Relaxed surfaces of C5Ti6Ru2 (R-3m)

Miller indices refer to the conventional cell with roughly a = 3.0 Å, c = 55.4 Å. A slab's termination, or an adsorbate's site, needn't be the most stable one. Unless it was free, the lattice is the bulk crystal's, which may come from another functional.

A (0 1 -1 14) slab (20 C, 8 Ru and 24 Ti atoms), relaxed in r2SCAN:
52
Lattice="3.0146 0 0 0 22.2225 0 0 0 21.6952" pbc="T T F"
C 1.507 9.523 7.319
C 1.507 12.611 7.27
Ti 0 14.034 7.335
C 1.507 6.462 7.444
Ti 0 11.007 7.379
Ti 0 7.985 7.501
C 1.507 3.402 7.578
Ti 0 4.953 7.634
C 1.507 0.312 7.721
Ti 0 1.933 7.769
Ti 0 21.141 7.908
Ru 1.507 18.682 7.966
Ru 1.507 16.02 8.132
Ti 1.507 12.588 9.413
Ti 1.507 9.571 9.54
C 0 11.147 9.459
C 0 8.083 9.589
C 0 5.04 9.723
Ti 1.507 6.552 9.674
Ti 1.507 3.532 9.813
Ru 0 17.39 9.774
C 0 1.999 9.855
Ti 1.507 0.516 9.954
Ru 0 14.785 9.963
C 0 21.17 9.981
Ti 1.507 19.722 10.089
Ti 0 11.161 11.607
Ti 0 8.145 11.741
C 1.507 9.713 11.714
Ru 1.507 16.098 11.732
C 1.507 6.663 11.841
Ti 0 5.129 11.882
Ru 1.507 13.494 11.921
Ti 0 2.11 12.021
C 1.507 3.621 11.972
C 1.507 0.579 12.106
C 1.507 19.737 12.236
Ti 0 21.313 12.155
Ti 0 18.295 12.282
Ru 0 14.864 13.563
Ru 0 12.201 13.729
Ti 1.507 9.743 13.787
Ti 1.507 6.728 13.926
C 0 8.35 13.974
Ti 1.507 3.708 14.061
C 0 5.26 14.118
Ti 1.507 0.676 14.194
C 0 2.2 14.251
Ti 1.507 19.877 14.316
Ti 1.507 16.85 14.36
C 0 18.273 14.425
C 0 21.361 14.376

A (0 1 -1 14) slab with F added as an adsorbate (40 C, 1 F, 16 Ru and 48 Ti atoms), relaxed in r2SCAN with the first 52 atoms held:
105
Lattice="6.0293 0 0 0 22.2225 0 0 0 21.6952" pbc="T T F"
C 1.507 12.611 6.02
C 4.522 12.611 6.02
C 1.507 9.523 6.069
C 4.522 9.523 6.069
Ti 0 11.007 6.129
Ti 3.015 11.007 6.129
Ti 0 14.034 6.085
Ti 3.015 14.034 6.085
C 1.507 6.462 6.194
C 4.522 6.462 6.194
C 1.507 3.402 6.328
C 4.522 3.402 6.328
Ti 0 7.985 6.251
Ti 3.015 7.985 6.251
Ti 0 4.953 6.384
Ti 3.015 4.953 6.384
C 1.507 0.312 6.471
C 4.522 0.312 6.471
Ti 0 1.933 6.519
Ti 3.015 1.933 6.519
Ru 1.507 18.682 6.716
Ru 4.522 18.682 6.716
Ti 0 21.141 6.658
Ti 3.015 21.141 6.658
Ru 1.507 16.02 6.882
Ru 4.522 16.02 6.882
C 0 11.147 8.209
C 3.015 11.147 8.209
Ti 1.507 12.588 8.163
Ti 4.522 12.588 8.163
C 0 8.083 8.339
C 3.015 8.083 8.339
Ti 1.507 9.571 8.29
Ti 4.522 9.571 8.29
Ti 1.507 6.552 8.424
Ti 4.522 6.552 8.424
C 0 5.04 8.473
C 3.015 5.04 8.473
Ru 0 17.39 8.524
Ru 3.015 17.39 8.524
C 0 1.999 8.605
C 3.015 1.999 8.605
Ti 1.507 3.532 8.563
Ti 4.522 3.532 8.563
Ti 1.507 0.516 8.704
Ti 4.522 0.516 8.704
Ru 0 14.785 8.713
Ru 3.015 14.785 8.713
C 0 21.17 8.731
C 3.015 21.17 8.731
Ti 1.507 19.722 8.839
Ti 4.522 19.722 8.839
Ti 0 11.136 10.363
Ti 3.015 11.154 10.352
Ti 0 8.138 10.489
Ti 3.015 8.143 10.491
C 1.509 9.706 10.463
C 4.521 9.706 10.463
Ru 1.418 16.132 10.493
Ru 4.612 16.132 10.493
Ti 0 5.13 10.631
Ti 3.015 5.131 10.631
C 1.508 6.661 10.59
C 4.521 6.661 10.59
C 1.507 3.624 10.721
C 4.522 3.624 10.721
Ru 1.36 13.535 10.701
Ru 4.669 13.535 10.701
Ti 0 2.115 10.768
Ti 3.015 2.114 10.768
C 1.507 0.584 10.855
C 4.522 0.584 10.855
Ti 0 21.324 10.901
Ti 3.015 21.315 10.905
C 1.515 19.744 10.993
C 4.514 19.744 10.993
Ti 0 18.324 11.058
Ti 3.015 18.274 11.055
Ru 3.015 14.939 12.186
Ru 3.015 12.269 12.379
Ru 0 14.864 12.361
Ti 1.499 9.742 12.534
Ti 4.53 9.742 12.534
Ru 0 12.14 12.498
Ti 1.507 6.731 12.677
Ti 4.522 6.731 12.677
C 0 8.341 12.723
C 3.015 8.349 12.729
Ti 1.507 3.715 12.81
Ti 4.522 3.715 12.81
Ti 1.507 0.69 12.943
Ti 4.522 0.69 12.943
C 0 5.261 12.87
C 3.015 5.262 12.868
C 0 2.21 13
C 3.015 2.209 13.002
Ti 1.51 19.906 13.071
Ti 4.52 19.906 13.071
C 0 21.383 13.131
C 3.015 21.385 13.124
Ti 1.478 16.904 13.213
Ti 4.552 16.904 13.213
C 3.015 18.279 13.23
C 0 18.351 13.165
F 0 15.847 14.315

A (0 1 -1 14) slab with F added as an adsorbate (40 C, 1 F, 16 Ru and 48 Ti atoms), relaxed in r2SCAN with the first 52 atoms held:
105
Lattice="6.0293 0 0 0 22.2225 0 0 0 21.6952" pbc="T T F"
C 1.507 12.611 6.02
C 4.522 12.611 6.02
C 1.507 9.523 6.069
C 4.522 9.523 6.069
Ti 0 11.007 6.129
Ti 3.015 11.007 6.129
Ti 0 14.034 6.085
Ti 3.015 14.034 6.085
C 1.507 6.462 6.194
C 4.522 6.462 6.194
C 1.507 3.402 6.328
C 4.522 3.402 6.328
Ti 0 7.985 6.251
Ti 3.015 7.985 6.251
Ti 0 4.953 6.384
Ti 3.015 4.953 6.384
C 1.507 0.312 6.471
C 4.522 0.312 6.471
Ti 0 1.933 6.519
Ti 3.015 1.933 6.519
Ru 1.507 18.682 6.716
Ru 4.522 18.682 6.716
Ti 0 21.141 6.658
Ti 3.015 21.141 6.658
Ru 1.507 16.02 6.882
Ru 4.522 16.02 6.882
C 0 11.147 8.209
C 3.015 11.147 8.209
Ti 1.507 12.588 8.163
Ti 4.522 12.588 8.163
C 0 8.083 8.339
C 3.015 8.083 8.339
Ti 1.507 9.571 8.29
Ti 4.522 9.571 8.29
Ti 1.507 6.552 8.424
Ti 4.522 6.552 8.424
C 0 5.04 8.473
C 3.015 5.04 8.473
Ru 0 17.39 8.524
Ru 3.015 17.39 8.524
C 0 1.999 8.605
C 3.015 1.999 8.605
Ti 1.507 3.532 8.563
Ti 4.522 3.532 8.563
Ti 1.507 0.516 8.704
Ti 4.522 0.516 8.704
Ru 0 14.785 8.713
Ru 3.015 14.785 8.713
C 0 21.17 8.731
C 3.015 21.17 8.731
Ti 1.507 19.722 8.839
Ti 4.522 19.722 8.839
Ti 3.015 11.112 10.361
Ti 0 11.217 10.362
Ti 0 8.147 10.499
Ti 3.015 8.142 10.498
C 1.494 9.721 10.496
C 4.536 9.721 10.496
Ru 1.653 16.146 10.476
Ru 4.376 16.146 10.476
Ti 0 5.124 10.625
Ti 3.015 5.126 10.63
C 1.511 6.658 10.586
C 4.519 6.658 10.586
Ru 1.714 13.499 10.649
Ru 4.315 13.499 10.649
C 1.507 3.618 10.72
C 4.522 3.618 10.72
Ti 0 2.107 10.769
Ti 3.015 2.109 10.768
C 1.507 0.58 10.856
C 4.522 0.58 10.856
Ti 0 21.311 10.905
Ti 3.015 21.319 10.906
Ti 0 18.273 11.048
C 1.499 19.745 10.994
C 4.53 19.745 10.994
Ti 3.015 18.339 11.051
Ru 0 14.931 11.984
Ru 0 12.425 12.446
Ru 3.015 14.954 12.417
Ru 3.015 12.234 12.472
Ti 1.483 9.706 12.589
Ti 4.547 9.706 12.589
Ti 1.506 6.71 12.669
Ti 4.523 6.71 12.669
C 0 8.255 12.679
Ti 1.507 3.704 12.809
Ti 4.523 3.704 12.809
C 3.015 8.346 12.753
Ti 1.508 0.68 12.945
Ti 4.521 0.68 12.945
C 0 5.241 12.867
C 3.015 5.237 12.864
C 0 2.194 12.999
C 3.015 2.195 13.003
Ti 1.541 16.877 13.147
Ti 4.488 16.877 13.147
Ti 1.503 19.891 13.077
Ti 4.526 19.891 13.077
C 0 21.367 13.136
C 3.015 21.368 13.13
C 0 18.271 13.2
C 3.015 18.302 13.212
F 0 10.717 13.777

A (0 1 -1 14) slab with F added as an adsorbate (40 C, 1 F, 16 Ru and 48 Ti atoms), relaxed in r2SCAN with the first 52 atoms held:
105
Lattice="6.0293 0 0 0 22.2225 0 0 0 21.6952" pbc="T T F"
C 1.507 12.611 6.02
C 4.522 12.611 6.02
C 1.507 9.523 6.069
C 4.522 9.523 6.069
Ti 0 11.007 6.129
Ti 3.015 11.007 6.129
Ti 0 14.034 6.085
Ti 3.015 14.034 6.085
C 1.507 6.462 6.194
C 4.522 6.462 6.194
C 1.507 3.402 6.328
C 4.522 3.402 6.328
Ti 0 7.985 6.251
Ti 3.015 7.985 6.251
Ti 0 4.953 6.384
Ti 3.015 4.953 6.384
C 1.507 0.312 6.471
C 4.522 0.312 6.471
Ti 0 1.933 6.519
Ti 3.015 1.933 6.519
Ru 1.507 18.682 6.716
Ru 4.522 18.682 6.716
Ti 0 21.141 6.658
Ti 3.015 21.141 6.658
Ru 1.507 16.02 6.882
Ru 4.522 16.02 6.882
C 0 11.147 8.209
C 3.015 11.147 8.209
Ti 1.507 12.588 8.163
Ti 4.522 12.588 8.163
C 0 8.083 8.339
C 3.015 8.083 8.339
Ti 1.507 9.571 8.29
Ti 4.522 9.571 8.29
Ti 1.507 6.552 8.424
Ti 4.522 6.552 8.424
C 0 5.04 8.473
C 3.015 5.04 8.473
Ru 0 17.39 8.524
Ru 3.015 17.39 8.524
C 0 1.999 8.605
C 3.015 1.999 8.605
Ti 1.507 3.532 8.563
Ti 4.522 3.532 8.563
Ti 1.507 0.516 8.704
Ti 4.522 0.516 8.704
Ru 0 14.785 8.713
Ru 3.015 14.785 8.713
C 0 21.17 8.731
C 3.015 21.17 8.731
Ti 1.507 19.722 8.839
Ti 4.522 19.722 8.839
Ti 3.015 11.163 10.356
Ti 6.024 11.171 10.355
Ti 3.014 8.144 10.488
Ti 6.029 8.147 10.489
C 1.503 9.719 10.464
C 4.522 9.727 10.477
Ru 1.549 16.132 10.498
Ru 4.492 16.105 10.496
Ti 3.014 5.13 10.63
Ti 6.028 5.13 10.63
C 1.506 6.663 10.589
C 4.522 6.663 10.59
Ru 1.603 13.514 10.631
C 1.507 3.621 10.721
C 4.522 3.621 10.721
Ru 4.438 13.497 10.683
Ti 0 2.11 10.769
Ti 3.014 2.111 10.769
C 1.507 0.579 10.855
C 4.521 0.58 10.855
Ti 0 21.31 10.906
Ti 3.015 21.316 10.902
Ti 3.016 18.301 11.046
C 1.501 19.735 10.99
C 4.527 19.736 10.99
Ti 6.027 18.272 11.055
Ru 6.018 14.865 12.243
Ru 3.038 14.805 12.337
Ti 1.512 9.713 12.537
Ti 4.517 9.733 12.546
Ru 0.237 12.294 12.5
Ru 2.717 12.195 12.562
Ti 1.507 6.719 12.674
Ti 4.521 6.723 12.675
C 3.019 8.342 12.728
C 6.02 8.347 12.734
Ti 1.507 3.709 12.809
Ti 4.522 3.708 12.809
Ti 1.507 0.681 12.943
Ti 4.521 0.681 12.942
C -0.001 5.258 12.867
C 3.014 5.258 12.869
C 0 2.201 13.002
C 3.014 2.202 12.999
C 3.013 18.329 13.148
Ti 1.506 19.889 13.067
Ti 4.523 19.89 13.067
C 0 21.372 13.121
C 3.014 21.369 13.129
Ti 1.533 16.872 13.191
Ti 4.494 16.875 13.203
C 0 18.261 13.222
F 3.002 15.826 14.286

A (0 1 -1 14) slab (40 C, 16 Ru and 48 Ti atoms), relaxed in r2SCAN with the first 52 atoms held:
104
Lattice="6.0293 0 0 0 22.2225 0 0 0 21.6952" pbc="T T F"
C 1.507 12.611 6.02
C 4.522 12.611 6.02
C 1.507 9.523 6.069
C 4.522 9.523 6.069
Ti 0 11.007 6.129
Ti 3.015 11.007 6.129
Ti 0 14.034 6.085
Ti 3.015 14.034 6.085
C 1.507 6.462 6.194
C 4.522 6.462 6.194
C 1.507 3.402 6.328
C 4.522 3.402 6.328
Ti 0 7.985 6.251
Ti 3.015 7.985 6.251
Ti 0 4.953 6.384
Ti 3.015 4.953 6.384
C 1.507 0.312 6.471
C 4.522 0.312 6.471
Ti 0 1.933 6.519
Ti 3.015 1.933 6.519
Ru 1.507 18.682 6.716
Ru 4.522 18.682 6.716
Ti 0 21.141 6.658
Ti 3.015 21.141 6.658
Ru 1.507 16.02 6.882
Ru 4.522 16.02 6.882
C 0 11.147 8.209
C 3.015 11.147 8.209
Ti 1.507 12.588 8.163
Ti 4.522 12.588 8.163
C 0 8.083 8.339
C 3.015 8.083 8.339
Ti 1.507 9.571 8.29
Ti 4.522 9.571 8.29
Ti 1.507 6.552 8.424
Ti 4.522 6.552 8.424
C 0 5.04 8.473
C 3.015 5.04 8.473
Ru 0 17.39 8.524
Ru 3.015 17.39 8.524
C 0 1.999 8.605
C 3.015 1.999 8.605
Ti 1.507 3.532 8.563
Ti 4.522 3.532 8.563
Ti 1.507 0.516 8.704
Ti 4.522 0.516 8.704
Ru 0 14.785 8.713
Ru 3.015 14.785 8.713
C 0 21.17 8.731
C 3.015 21.17 8.731
Ti 1.507 19.722 8.839
Ti 4.522 19.722 8.839
Ti 3.019 11.162 10.347
Ti 6.024 11.2 10.356
Ti 3.015 8.148 10.489
Ti 0 8.153 10.489
C 1.504 9.727 10.465
C 4.525 9.733 10.476
Ru 1.534 16.123 10.478
Ru 4.5 16.086 10.485
Ti 0 5.132 10.631
Ti 3.015 5.131 10.631
C 1.507 6.666 10.59
C 4.522 6.666 10.59
Ru 1.635 13.498 10.621
C 1.508 3.621 10.722
C 4.522 3.622 10.722
Ru 4.407 13.457 10.666
Ti 0 2.11 10.771
Ti 3.015 2.11 10.77
C 1.507 0.578 10.857
C 4.523 0.579 10.857
Ti 0 21.312 10.907
Ti 3.015 21.311 10.907
Ti 3.018 18.294 11.037
Ti 6.028 18.287 11.037
C 1.508 19.734 10.99
C 4.523 19.735 10.99
Ru 6.022 14.838 12.249
Ru 3.027 14.894 12.35
Ti 1.51 9.72 12.536
Ti 4.52 9.737 12.542
Ru 0.251 12.291 12.528
Ru 2.72 12.251 12.565
Ti 1.507 6.722 12.674
Ti 4.523 6.725 12.674
C 3.019 8.351 12.729
C 6.021 8.353 12.731
Ti 1.508 3.708 12.81
Ti 4.522 3.708 12.81
Ti 1.508 0.676 12.944
Ti 4.522 0.677 12.944
C 0 5.26 12.868
C 3.014 5.259 12.869
C 0 2.198 13.002
C 3.015 2.198 13.001
Ti 1.519 16.846 13.116
Ti 4.516 16.848 13.129
Ti 1.508 19.876 13.069
Ti 4.523 19.877 13.069
C 0.001 21.359 13.128
C 3.016 21.359 13.127
C 0.003 18.263 13.18
C 3.015 18.271 13.187

A (0 1 -1 11) slab (20 C, 8 Ru and 24 Ti atoms), relaxed in r2SCAN:
52
Lattice="3.0146 0 0 1.5073 20.9055 0 0 0 23.6923" pbc="T T F"
Ti 1.507 17.646 7.421
C 3.015 16.221 7.48
Ti 1.507 14.639 7.744
C 3.015 13.165 7.836
Ru 3.015 19.612 8.109
Ti 1.507 11.651 8.165
C 3.015 10.138 8.253
Ti 1.507 8.654 8.588
C 3.015 7.113 8.68
Ti 1.507 5.662 9.012
C 3.015 4.057 9.119
Ti 1.507 2.668 9.424
Ru 3.015 0.243 9.573
Ti 3.015 16.417 9.614
C 1.507 14.976 9.816
Ti 3.015 13.425 10.039
Ru 1.507 18.554 10.02
C 1.507 11.953 10.236
Ti 3.015 10.445 10.47
C 1.507 8.947 10.66
Ti 3.015 7.456 10.892
C 1.507 5.935 11.081
Ti 3.015 4.467 11.314
C 1.507 2.908 11.502
Ru 3.015 20.108 11.564
Ti 3.015 1.496 11.778
Ti 1.507 15.21 11.914
Ru 3.015 17.504 12.128
C 3.015 13.798 12.19
Ti 1.507 12.239 12.378
C 3.015 10.771 12.612
Ti 1.507 9.25 12.8
C 3.015 7.759 13.032
Ti 1.507 6.261 13.222
C 3.015 4.752 13.457
Ti 1.507 3.281 13.654
Ru 1.507 19.057 13.672
C 3.015 1.729 13.876
Ti 1.507 0.289 14.078
Ru 1.507 16.463 14.119
Ti 3.015 14.038 14.269
C 1.507 12.649 14.573
Ti 3.015 11.044 14.681
C 1.507 9.593 15.013
Ti 3.015 8.052 15.104
C 1.507 6.568 15.44
Ti 3.015 5.055 15.527
Ru 3.015 17.999 15.583
Ti 3.015 2.067 15.948
C 1.507 3.541 15.857
C 1.507 0.485 16.213
Ti 1.507 19.965 16.272

A (0 1 -1 11) slab with F added as an adsorbate (40 C, 1 F, 16 Ru and 48 Ti atoms), relaxed in r2SCAN with the first 52 atoms held:
105
Lattice="6.0293 0 0 1.5073 20.9055 0 0 0 23.6923" pbc="T T F"
C 3.015 16.221 6.23
C 6.029 16.221 6.23
Ti 1.507 17.646 6.171
Ti 4.522 17.646 6.171
Ti 1.507 14.639 6.494
Ti 4.522 14.639 6.494
C 3.015 13.165 6.586
C 6.029 13.165 6.586
Ti 1.507 11.651 6.915
Ti 4.522 11.651 6.915
Ru 3.015 19.612 6.859
Ru 6.029 19.612 6.859
C 3.015 10.138 7.003
C 6.029 10.138 7.003
Ti 1.507 8.654 7.338
Ti 4.522 8.654 7.338
C 3.015 7.113 7.43
C 6.029 7.113 7.43
Ti 1.507 5.662 7.762
Ti 4.522 5.662 7.762
C 3.015 4.057 7.869
C 6.029 4.057 7.869
Ti 1.507 2.668 8.174
Ti 4.522 2.668 8.174
Ru 3.015 0.243 8.323
Ru 6.029 0.243 8.323
Ti 3.015 16.417 8.364
Ti 6.029 16.417 8.364
C 1.507 14.976 8.566
C 4.522 14.976 8.566
Ti 3.015 13.425 8.789
Ti 6.029 13.425 8.789
Ru 1.507 18.554 8.77
Ru 4.522 18.554 8.77
C 1.507 11.953 8.986
C 4.522 11.953 8.986
Ti 3.015 10.445 9.22
Ti 6.029 10.445 9.22
C 1.507 8.947 9.41
C 4.522 8.947 9.41
Ti 3.015 7.456 9.642
Ti 6.029 7.456 9.642
C 1.507 5.935 9.831
C 4.522 5.935 9.831
Ti 3.015 4.467 10.064
Ti 6.029 4.467 10.064
C 1.507 2.908 10.252
C 4.522 2.908 10.252
Ru 3.015 20.108 10.314
Ru 6.029 20.108 10.314
Ti 3.015 1.496 10.528
Ti 6.029 1.496 10.528
Ti 1.506 15.209 10.661
Ti 4.524 15.206 10.659
Ru 3.023 17.472 10.829
C 3.015 13.798 10.938
C 6.029 13.794 10.939
Ru 6.024 17.546 10.923
Ti 1.508 12.238 11.125
Ti 4.522 12.238 11.126
C 3.015 10.772 11.362
C 6.029 10.771 11.361
Ti 1.507 9.252 11.549
Ti 4.522 9.252 11.549
C 3.015 7.762 11.781
C 6.029 7.762 11.782
Ti 1.507 6.266 11.971
Ti 4.522 6.263 11.971
C 3.014 4.757 12.205
C 6.03 4.757 12.205
Ti 1.508 3.292 12.4
Ti 4.522 3.277 12.404
Ru 1.681 19.063 12.416
Ru 4.351 19.072 12.421
C 3.029 1.732 12.628
C 6.015 1.732 12.628
Ti 4.522 0.233 12.843
Ti 1.508 0.343 12.847
Ru 1.532 16.463 12.858
Ru 4.495 16.466 12.859
Ti 3.014 14.04 13.017
Ti 6.029 14.024 13.014
C 1.507 12.649 13.326
C 4.521 12.649 13.326
Ti 3.015 11.047 13.429
Ti 6.03 11.045 13.431
C 1.508 9.596 13.764
C 4.522 9.596 13.764
Ti 3.015 8.058 13.853
Ti 6.03 8.057 13.853
Ru 6.03 18.155 14.14
C 1.508 6.577 14.188
C 4.522 6.576 14.19
Ti 3.015 5.064 14.275
Ti 6.03 5.064 14.275
Ru 3.009 17.873 14.357
C 1.507 3.561 14.61
C 4.522 3.561 14.601
Ti 3.022 2.087 14.696
Ti 6.024 2.087 14.697
C 1.508 0.56 14.94
C 4.522 0.501 15.028
Ti 1.536 20.025 15.117
Ti 4.494 20.024 15.119
F 3.015 19.044 16.254

A (0 1 -1 11) slab with F added as an adsorbate (40 C, 1 F, 16 Ru and 48 Ti atoms), relaxed in r2SCAN with the first 52 atoms held:
105
Lattice="6.0293 0 0 1.5073 20.9055 0 0 0 23.6923" pbc="T T F"
C 3.015 16.221 6.23
C 6.029 16.221 6.23
Ti 1.507 17.646 6.171
Ti 4.522 17.646 6.171
Ti 1.507 14.639 6.494
Ti 4.522 14.639 6.494
C 3.015 13.165 6.586
C 6.029 13.165 6.586
Ti 1.507 11.651 6.915
Ti 4.522 11.651 6.915
Ru 3.015 19.612 6.859
Ru 6.029 19.612 6.859
C 3.015 10.138 7.003
C 6.029 10.138 7.003
Ti 1.507 8.654 7.338
Ti 4.522 8.654 7.338
C 3.015 7.113 7.43
C 6.029 7.113 7.43
Ti 1.507 5.662 7.762
Ti 4.522 5.662 7.762
C 3.015 4.057 7.869
C 6.029 4.057 7.869
Ti 1.507 2.668 8.174
Ti 4.522 2.668 8.174
Ru 3.015 0.243 8.323
Ru 6.029 0.243 8.323
Ti 3.015 16.417 8.364
Ti 6.029 16.417 8.364
C 1.507 14.976 8.566
C 4.522 14.976 8.566
Ti 3.015 13.425 8.789
Ti 6.029 13.425 8.789
Ru 1.507 18.554 8.77
Ru 4.522 18.554 8.77
C 1.507 11.953 8.986
C 4.522 11.953 8.986
Ti 3.015 10.445 9.22
Ti 6.029 10.445 9.22
C 1.507 8.947 9.41
C 4.522 8.947 9.41
Ti 3.015 7.456 9.642
Ti 6.029 7.456 9.642
C 1.507 5.935 9.831
C 4.522 5.935 9.831
Ti 3.015 4.467 10.064
Ti 6.029 4.467 10.064
C 1.507 2.908 10.252
C 4.522 2.908 10.252
Ru 3.015 20.108 10.314
Ru 6.029 20.108 10.314
Ti 3.015 1.496 10.528
Ti 6.029 1.496 10.528
Ti 1.507 15.209 10.664
Ti 4.522 15.193 10.686
Ru 3.04 17.485 10.834
Ru 6.004 17.529 10.917
C 3.012 13.795 10.96
C 6.033 13.801 10.97
Ti 1.508 12.229 11.13
Ti 4.521 12.237 11.133
C 3.018 10.761 11.355
C 6.025 10.761 11.355
Ti 1.507 9.24 11.541
Ti 4.522 9.245 11.545
C 3.014 7.755 11.778
C 6.029 7.755 11.778
Ti 1.507 6.261 11.968
Ti 4.522 6.26 11.969
C 3.014 4.756 12.204
C 6.029 4.756 12.205
Ti 1.505 3.293 12.403
Ti 4.522 3.284 12.402
Ru 1.643 19.038 12.367
Ru 4.357 19.087 12.385
C 3.021 1.741 12.632
C 6.019 1.739 12.629
Ti 4.514 0.269 12.841
Ti 1.51 0.351 12.854
Ru 1.607 16.539 12.867
Ru 4.414 16.486 12.868
Ti 2.991 13.988 13.078
Ti 6.057 13.995 13.084
C 1.504 12.534 13.269
C 4.525 12.643 13.347
Ti 3.012 11.016 13.422
Ti 6.031 11.017 13.422
C 1.507 9.575 13.76
C 4.521 9.571 13.757
Ti 3.014 8.047 13.851
Ti 6.029 8.046 13.851
C 1.507 6.57 14.188
C 4.521 6.57 14.188
Ru 5.977 18.141 14.175
Ti 3.014 5.067 14.274
Ti 6.029 5.066 14.275
F 1.512 14.928 14.302
Ru 3.069 18.125 14.394
C 1.506 3.566 14.608
C 4.521 3.564 14.611
Ti 3.017 2.103 14.707
Ti 6.024 2.093 14.706
C 4.522 0.531 14.985
C 1.503 0.553 15
Ti 1.524 20.018 15.031
Ti 4.501 20.042 15.07

A (0 1 -1 11) slab with F added as an adsorbate (40 C, 1 F, 16 Ru and 48 Ti atoms), relaxed in r2SCAN with the first 52 atoms held:
105
Lattice="6.0293 0 0 1.5073 20.9055 0 0 0 23.6923" pbc="T T F"
C 3.015 16.221 6.23
C 6.029 16.221 6.23
Ti 1.507 17.646 6.171
Ti 4.522 17.646 6.171
Ti 1.507 14.639 6.494
Ti 4.522 14.639 6.494
C 3.015 13.165 6.586
C 6.029 13.165 6.586
Ti 1.507 11.651 6.915
Ti 4.522 11.651 6.915
Ru 3.015 19.612 6.859
Ru 6.029 19.612 6.859
C 3.015 10.138 7.003
C 6.029 10.138 7.003
Ti 1.507 8.654 7.338
Ti 4.522 8.654 7.338
C 3.015 7.113 7.43
C 6.029 7.113 7.43
Ti 1.507 5.662 7.762
Ti 4.522 5.662 7.762
C 3.015 4.057 7.869
C 6.029 4.057 7.869
Ti 1.507 2.668 8.174
Ti 4.522 2.668 8.174
Ru 3.015 0.243 8.323
Ru 6.029 0.243 8.323
Ti 3.015 16.417 8.364
Ti 6.029 16.417 8.364
C 1.507 14.976 8.566
C 4.522 14.976 8.566
Ti 3.015 13.425 8.789
Ti 6.029 13.425 8.789
Ru 1.507 18.554 8.77
Ru 4.522 18.554 8.77
C 1.507 11.953 8.986
C 4.522 11.953 8.986
Ti 3.015 10.445 9.22
Ti 6.029 10.445 9.22
C 1.507 8.947 9.41
C 4.522 8.947 9.41
Ti 3.015 7.456 9.642
Ti 6.029 7.456 9.642
C 1.507 5.935 9.831
C 4.522 5.935 9.831
Ti 3.015 4.467 10.064
Ti 6.029 4.467 10.064
C 1.507 2.908 10.252
C 4.522 2.908 10.252
Ru 3.015 20.108 10.314
Ru 6.029 20.108 10.314
Ti 3.015 1.496 10.528
Ti 6.029 1.496 10.528
Ti 1.508 15.211 10.669
Ti 4.525 15.214 10.667
Ru 6.045 17.465 10.807
C 3.016 13.795 10.933
C 6.03 13.804 10.942
Ru 3.01 17.544 10.893
Ti 1.507 12.239 11.126
Ti 4.523 12.238 11.125
C 3.015 10.772 11.36
C 6.029 10.773 11.36
Ti 1.507 9.252 11.549
Ti 4.521 9.252 11.549
C 3.014 7.761 11.78
C 6.028 7.762 11.78
Ti 1.506 6.264 11.97
Ti 4.52 6.265 11.969
C 3.012 4.754 12.204
C 6.026 4.754 12.205
Ti 1.503 3.278 12.403
Ti 4.519 3.286 12.404
Ru 4.682 19.003 12.393
Ru 7.381 19.028 12.402
C 3 1.714 12.637
C 6.031 1.717 12.631
Ti 1.502 0.239 12.85
Ti 4.512 0.314 12.873
Ru 1.626 16.442 12.898
Ru 4.374 16.431 12.894
Ti 3.019 14.019 13.014
Ti 6.03 14.048 13.021
C 1.503 12.648 13.324
C 4.526 12.646 13.322
Ti 3.015 11.044 13.43
Ti 6.03 11.05 13.429
C 1.506 9.597 13.761
C 4.52 9.597 13.762
Ti 3.013 8.059 13.852
Ti 6.028 8.059 13.851
C 1.504 6.579 14.186
C 4.519 6.579 14.186
Ru 3.024 18.226 14.19
Ti 3.011 5.068 14.273
Ti 6.025 5.067 14.273
Ru 6.036 18.008 14.271
C 1.5 3.567 14.6
C 4.513 3.568 14.601
Ti 3.001 2.1 14.699
Ti 6.024 2.093 14.706
C 4.512 0.546 15.003
C 1.483 0.551 15.011
Ti 1.489 20.056 15.112
Ti 4.495 20.076 15.405
F 4.487 19.669 17.151
